Relaxed crystal structures

Si4O7(O2) (P1), no spin, relaxed in r2SCAN:
{"group": "P1", "cell": {"a": 5.034, "b": 5.082, "c": 7.605, "alpha": 96.43, "beta": 86.19, "gamma": 94.96}, "sites": [["Si", "1a", 0.3, 0.3, 0], ["Si", "1a", 0.7955, 0.6874, 0.5237], ["Si", "1a", 0.3147, 0.7492, 0.2959], ["Si", "1a", 0.8177, 0.222, 0.7615], ["O", "1a", 0.1494, 0.0855, 0.1308], ["O", "1a", 0.3443, 0.0692, 0.2659], ["O", "1a", 0.8878, 0.9375, 0.662], ["O", "1a", 0.5129, 0.7354, 0.4503], ["O", "1a", 0.5542, 0.18, 0.8912], ["O", "1a", 0.3971, 0.5737, 0.1141], ["O", "1a", 0.7611, 0.4207, 0.6207], ["O", "1a", 0.0699, 0.3456, 0.8725], ["O", "1a", 1.0143, 0.6553, 0.3599]]}

NaSiBO4 (I-4), relaxed in PBEsol:
{"group": "I-4", "cell": {"a": 4.71, "c": 6.822}, "sites": [["Na", "2b", 0, 0, 0.5], ["B", "2c", 0, 0.5, 0.25], ["Si", "2a", 0, 0, 0], ["O", "8g", 0.1155, 0.266, 0.1309]]}

Be3Al2Si6O18 (P6/mcc), relaxed in PBEsol:
{"group": "P6/mcc", "cell": {"a": 9.24, "c": 9.244}, "sites": [["Al", "4c", "1/3", "2/3", 0.25], ["Be", "6f", 0.5, 0, 0.25], ["Si", "12l", 0.3885, 0.1156, 0], ["O", "12l", 0.3104, 0.2364, 0], ["O", "24m", 0.4994, 0.1452, 0.1458]]}
